Relaxed structures: Fd-3m LaMg2(111) on P21/m Pt6Si5(001)

2 cells of LaMg2(111) on 3 of Pt6Si5(001), with [10-1] along [100]; the film is strained by −0.3% and −1.6% in the plane and +0.8% along its normal. The learned potential PET-MAD placed the film on the substrate, for up to three pairs of terminations. DFT then relaxed up to 6 Å on each side of the interface, with the rest of the substrate held and the rest of the film rigid, and the same atoms of each slab alone.

The interface (12 La, 24 Mg, 36 Pt and 30 Si atoms), relaxed in r2SCAN+rVV10:
102
Lattice="0 6.1741 0 -10.5543 0 0 0 0 43.2" pbc="T T F"
Pt -7.912 4.612 7.393
Pt -4.394 4.612 7.393
Pt -0.876 4.612 7.393
Si -7.911 0.788 7.515
Si -4.393 0.788 7.515
Si -0.875 0.788 7.515
Pt -9.671 2.346 7.557
Pt -6.153 2.346 7.557
Pt -2.635 2.346 7.557
Si -9.672 4.36 8.931
Si -6.154 4.36 8.931
Si -2.636 4.36 8.931
Si -9.675 1.571 9.765
Si -6.157 1.571 9.765
Si -2.639 1.571 9.765
Pt -7.918 5.979 9.856
Pt -4.4 5.979 9.856
Pt -0.882 5.979 9.856
Pt -7.917 1.985 11.438
Pt -4.399 1.985 11.438
Pt -0.881 1.985 11.438
Pt -9.675 4.264 11.365
Pt -6.157 4.264 11.365
Pt -2.639 4.264 11.365
Si -7.916 5.726 12.287
Si -4.398 5.726 12.287
Si -0.879 5.726 12.287
Si -9.675 2.625 13.145
Si -6.157 2.625 13.145
Si -2.639 2.625 13.145
Pt -9.675 4.956 14.11
Pt -6.157 4.956 14.11
Pt -2.639 4.956 14.11
Pt -7.916 1.218 14.159
Pt -4.398 1.218 14.159
Pt -0.879 1.218 14.159
Si -7.916 3.55 15.123
Si -4.398 3.55 15.123
Si -0.879 3.55 15.123
Si -9.675 0.448 15.982
Si -6.157 0.448 15.982
Si -2.639 0.448 15.982
Pt -9.685 4.219 16.806
Pt -6.148 4.242 16.821
Pt -2.636 4.241 16.822
Pt -7.903 1.903 16.874
Pt -4.4 1.923 16.919
Pt -0.888 1.905 16.873
Pt -9.672 0.217 18.425
Si -7.916 4.519 18.439
Pt -6.133 0.23 18.488
Pt -2.662 0.247 18.473
Si -4.393 4.421 18.488
Si -0.883 4.526 18.462
Si -7.939 1.791 19.269
Si -0.848 1.806 19.261
Si -4.389 1.761 19.431
Si -2.612 5.239 20.628
Pt -7.914 3.718 20.714
Pt -0.876 3.71 20.749
Si -9.68 5.292 20.662
Si -6.198 5.272 20.677
Pt -4.413 3.717 20.851
Pt -9.683 1.43 20.965
Pt -6.284 1.447 21.035
Pt -2.451 1.387 21.05
Mg -7.953 0.237 22.862
La -4.389 0.273 22.915
Mg -2.621 3.291 23.029
La -9.616 3.36 23.179
La -0.893 0.179 23.429
La -6.216 3.36 23.585
Mg -6.23 0.226 25.823
Mg -3.547 4.815 25.834
Mg -8.815 1.701 25.922
Mg -3.554 1.776 25.861
Mg -0.971 3.272 25.878
Mg -8.796 4.899 25.931
La -0.934 0.192 27.727
La -6.195 3.276 27.763
Mg -4.468 0.197 28.415
Mg -9.745 3.284 28.415
La -7.988 0.193 29.035
La -2.711 3.28 29.035
Mg -2.707 0.192 30.96
Mg -5.342 1.737 30.966
Mg -0.066 1.738 30.962
Mg -7.984 3.279 30.96
Mg -5.343 4.825 30.962
Mg -0.065 4.824 30.966
La -7.98 0.196 32.9
La -2.703 3.283 32.9
Mg -0.953 0.193 33.455
Mg -6.23 3.28 33.455
La -4.481 0.189 34.103
La -9.758 3.276 34.103
Mg -9.758 0.194 35.92
Mg -7.106 1.741 35.924
Mg -1.839 1.723 35.925
Mg -4.481 3.281 35.92
Mg -7.116 4.81 35.925
Mg -1.829 4.828 35.924

The strained slab of Fd-3m LaMg2(111) alone (12 La and 24 Mg atoms), relaxed in r2SCAN+rVV10:
36
Lattice="0 6.1741 0 -10.5543 0 0 0 0 26.88" pbc="T T F"
La -4.424 0.173 6.877
La -9.702 3.27 6.876
Mg -7.942 0.179 7.26
Mg -2.664 3.265 7.261
La -0.879 0.178 7.992
La -6.154 3.273 7.993
Mg -6.173 0.181 9.86
Mg -8.807 1.728 9.87
Mg -3.53 1.722 9.872
Mg -0.896 3.269 9.86
Mg -8.808 4.812 9.872
Mg -3.531 4.812 9.871
La -0.881 0.181 11.819
La -6.159 3.271 11.819
Mg -4.43 0.183 12.419
Mg -9.707 3.27 12.419
La -7.95 0.179 13.04
La -2.673 3.266 13.04
Mg -2.669 0.178 14.965
Mg -5.305 1.724 14.971
Mg -0.029 1.724 14.967
Mg -7.947 3.265 14.965
Mg -5.306 4.811 14.967
Mg -0.028 4.811 14.971
La -7.942 0.182 16.905
La -2.665 3.269 16.905
Mg -0.915 0.18 17.46
Mg -6.192 3.267 17.46
La -4.444 0.176 18.107
La -9.721 3.263 18.107
Mg -9.72 0.18 19.925
Mg -7.069 1.728 19.928
Mg -1.801 1.709 19.93
Mg -4.443 3.267 19.925
Mg -7.078 4.796 19.93
Mg -1.791 4.815 19.928

The interface (12 La, 24 Mg, 36 Pt and 30 Si atoms), relaxed in r2SCAN+rVV10:
102
Lattice="0 6.1741 0 -10.5543 0 0 0 0 43.2" pbc="T T F"
Si -9.671 3.258 7.266
Si -6.152 3.258 7.266
Si -2.634 3.258 7.266
Si -9.671 0.713 7.836
Si -6.153 0.713 7.836
Si -2.635 0.713 7.836
Pt -7.911 4.916 7.851
Pt -4.393 4.916 7.851
Pt -0.875 4.916 7.851
Pt -7.918 0.927 9.56
Pt -4.4 0.927 9.56
Pt -0.882 0.927 9.56
Pt -9.673 3.326 9.636
Pt -6.155 3.326 9.636
Pt -2.637 3.326 9.636
Si -7.913 4.798 10.4
Si -4.395 4.798 10.4
Si -0.877 4.798 10.4
Si -9.673 1.645 11.298
Si -6.155 1.645 11.298
Si -2.637 1.645 11.298
Pt -7.916 0.27 12.336
Pt -4.398 0.27 12.336
Pt -0.879 0.27 12.336
Pt -9.675 4.007 12.287
Pt -6.157 4.007 12.287
Pt -2.639 4.007 12.287
Si -7.916 2.601 13.3
Si -4.398 2.601 13.3
Si -0.879 2.601 13.3
Si -9.675 5.674 14.159
Si -6.157 5.674 14.159
Si -2.639 5.674 14.159
Pt -9.675 3.282 14.988
Pt -6.157 3.282 14.988
Pt -2.639 3.282 14.988
Pt -7.916 0.954 15.063
Pt -4.398 0.954 15.063
Pt -0.879 0.954 15.063
Si -4.399 3.579 16.622
Si -0.858 3.603 16.642
Pt -6.167 5.437 16.632
Pt -2.637 5.437 16.618
Pt -9.666 5.46 16.622
Si -7.933 3.576 16.653
Si -4.4 0.833 17.442
Si -7.933 0.821 17.473
Si -0.855 0.813 17.463
Pt -4.4 2.745 18.848
Pt -7.917 2.732 18.88
Pt -0.869 2.743 18.85
Si -6.145 4.29 18.947
Si -2.648 4.29 18.925
Pt -6.13 0.444 19.137
Pt -2.647 0.446 19.105
Pt -9.682 0.403 19.206
Si -9.674 4.271 19.272
Pt -7.755 4.923 20.829
Pt -4.379 4.947 20.825
Si -0.922 1.126 20.947
Pt -1.048 4.923 20.851
Si -4.417 1.119 20.964
Si -7.862 1.157 20.983
Pt -2.629 2.689 21.24
Pt -9.709 2.71 21.338
Pt -6.133 2.742 21.352
Mg -2.667 6.11 22.842
La -9.676 5.805 22.899
Mg -7.926 2.887 23.308
La -4.324 3.163 23.422
La -6.198 6.035 23.394
La -0.921 2.891 23.79
Mg -8.817 1.312 25.941
Mg -0.934 5.957 25.9
Mg -3.55 1.247 26.003
Mg -8.819 4.396 25.983
Mg -6.259 2.871 26.095
Mg -3.501 4.476 26.232
La -0.89 2.844 27.896
La -6.207 5.957 27.878
Mg -4.459 2.862 28.576
Mg -9.736 5.949 28.576
La -7.979 2.858 29.196
La -2.702 5.946 29.196
Mg -5.335 1.316 31.123
Mg -0.056 1.316 31.127
Mg -2.698 2.857 31.121
Mg -5.333 4.403 31.127
Mg -0.057 4.403 31.123
Mg -7.975 5.944 31.121
La -7.971 2.861 33.061
La -2.694 5.949 33.061
Mg -0.944 2.859 33.616
Mg -6.221 5.946 33.616
La -4.472 2.855 34.263
La -9.749 5.942 34.263
Mg -7.107 1.302 36.086
Mg -1.82 1.32 36.084
Mg -9.749 2.859 36.081
Mg -7.097 4.407 36.084
Mg -1.83 4.389 36.086
Mg -4.472 5.947 36.081

The interface (12 La, 24 Mg, 36 Pt and 30 Si atoms), relaxed in r2SCAN+rVV10:
102
Lattice="0 6.1741 0 -10.5543 0 0 0 0 43.2" pbc="T T F"
Si -9.671 3.258 7.188
Si -6.152 3.258 7.188
Si -2.634 3.258 7.188
Si -9.671 0.713 7.758
Si -6.153 0.713 7.758
Si -2.635 0.713 7.758
Pt -7.911 4.916 7.773
Pt -4.393 4.916 7.773
Pt -0.875 4.916 7.773
Pt -7.918 0.927 9.482
Pt -4.4 0.927 9.482
Pt -0.882 0.927 9.482
Pt -9.673 3.326 9.558
Pt -6.155 3.326 9.558
Pt -2.637 3.326 9.558
Si -7.913 4.798 10.322
Si -4.395 4.798 10.322
Si -0.877 4.798 10.322
Si -9.673 1.645 11.22
Si -6.155 1.645 11.22
Si -2.637 1.645 11.22
Pt -9.675 4.007 12.209
Pt -6.157 4.007 12.209
Pt -2.639 4.007 12.209
Pt -7.916 0.27 12.257
Pt -4.398 0.27 12.257
Pt -0.879 0.27 12.257
Si -7.916 2.601 13.222
Si -4.398 2.601 13.222
Si -0.879 2.601 13.222
Si -9.675 5.674 14.081
Si -6.157 5.674 14.081
Si -2.639 5.674 14.081
Pt -9.675 3.282 14.91
Pt -6.157 3.282 14.91
Pt -2.639 3.282 14.91
Pt -7.916 0.954 14.985
Pt -4.398 0.954 14.985
Pt -0.879 0.954 14.985
Si -7.917 3.596 16.549
Pt -9.697 5.43 16.547
Si -4.395 3.561 16.567
Si -0.882 3.565 16.568
Pt -6.133 5.433 16.555
Pt -2.64 5.436 16.567
Si -7.918 0.809 17.355
Si -4.392 0.832 17.379
Si -0.879 0.827 17.379
Pt -7.911 2.762 18.749
Pt -4.378 2.735 18.816
Pt -0.902 2.733 18.812
Si -2.637 4.31 18.917
Pt -9.595 0.396 19.036
Pt -6.236 0.414 19.047
Si -9.681 4.253 18.976
Si -6.151 4.265 18.955
Pt -2.632 0.459 19.081
Pt -4.421 4.992 20.704
Pt -0.853 4.973 20.738
Si -7.905 0.695 20.882
Si -4.184 1.236 20.916
Si -1.094 1.206 20.922
Pt -9.569 2.425 21.008
Pt -6.273 2.446 21.036
Pt -2.63 2.843 21.778
Pt -7.823 4.814 22.033
Mg -2.644 5.444 22.738
Mg -10.017 0.242 22.771
Mg -5.745 0.301 22.812
Mg -5.155 3.648 23.003
Mg -0.103 3.584 23
Mg -7.949 2.305 23.18
La -2.624 2.153 24.654
La -7.871 5.133 24.97
Mg -6.094 2.058 25.531
Mg -0.864 5.231 25.451
La -4.358 5.21 26.171
La -9.675 2.076 26.263
Mg -7.004 0.555 28.09
Mg -1.725 0.555 28.095
Mg -4.367 2.096 28.088
Mg -7.002 3.642 28.095
Mg -1.726 3.642 28.09
Mg -9.644 5.183 28.088
La -9.638 2.097 30.013
La -4.361 5.184 30.013
Mg -2.61 2.101 30.639
Mg -7.887 5.188 30.639
La -6.13 2.098 31.26
La -0.853 5.185 31.26
Mg -8.763 0.555 33.172
Mg -3.486 0.554 33.168
Mg -0.849 2.095 33.164
Mg -8.763 3.642 33.168
Mg -3.486 3.642 33.172
Mg -6.126 5.182 33.164
La -6.118 2.1 35.036
La -0.841 5.187 35.036
Mg -9.651 2.097 35.8
Mg -4.374 5.184 35.8
La -2.624 2.09 36.119
La -7.902 5.177 36.119

The strained slab of Fd-3m LaMg2(111) alone (12 La and 24 Mg atoms), relaxed in r2SCAN+rVV10:
36
Lattice="0 6.1741 0 -10.5543 0 0 0 0 26.88" pbc="T T F"
Mg -10.525 0.489 6.853
Mg -5.248 0.539 6.853
Mg -7.856 2.057 6.869
Mg -10.525 3.626 6.853
Mg -5.248 3.576 6.853
Mg -2.578 5.144 6.869
La -2.575 2.058 8.815
La -7.851 5.144 8.815
Mg -6.122 2.059 9.379
Mg -0.845 5.146 9.379
La -9.68 2.059 9.834
La -4.403 5.146 9.834
Mg -7.008 0.517 11.909
Mg -1.729 0.516 11.913
Mg -4.371 2.058 11.907
Mg -7.006 3.603 11.913
Mg -1.73 3.604 11.909
Mg -9.648 5.145 11.907
La -9.642 2.058 13.831
La -4.365 5.145 13.831
Mg -2.614 2.063 14.457
Mg -7.891 5.15 14.457
La -6.134 2.059 15.078
La -0.857 5.146 15.078
Mg -8.767 0.517 16.99
Mg -3.49 0.516 16.986
Mg -0.853 2.056 16.982
Mg -8.767 3.603 16.986
Mg -3.49 3.604 16.99
Mg -6.13 5.143 16.982
La -6.122 2.061 18.854
La -0.844 5.148 18.854
Mg -9.655 2.058 19.618
Mg -4.378 5.145 19.618
La -2.628 2.051 19.938
La -7.906 5.138 19.938
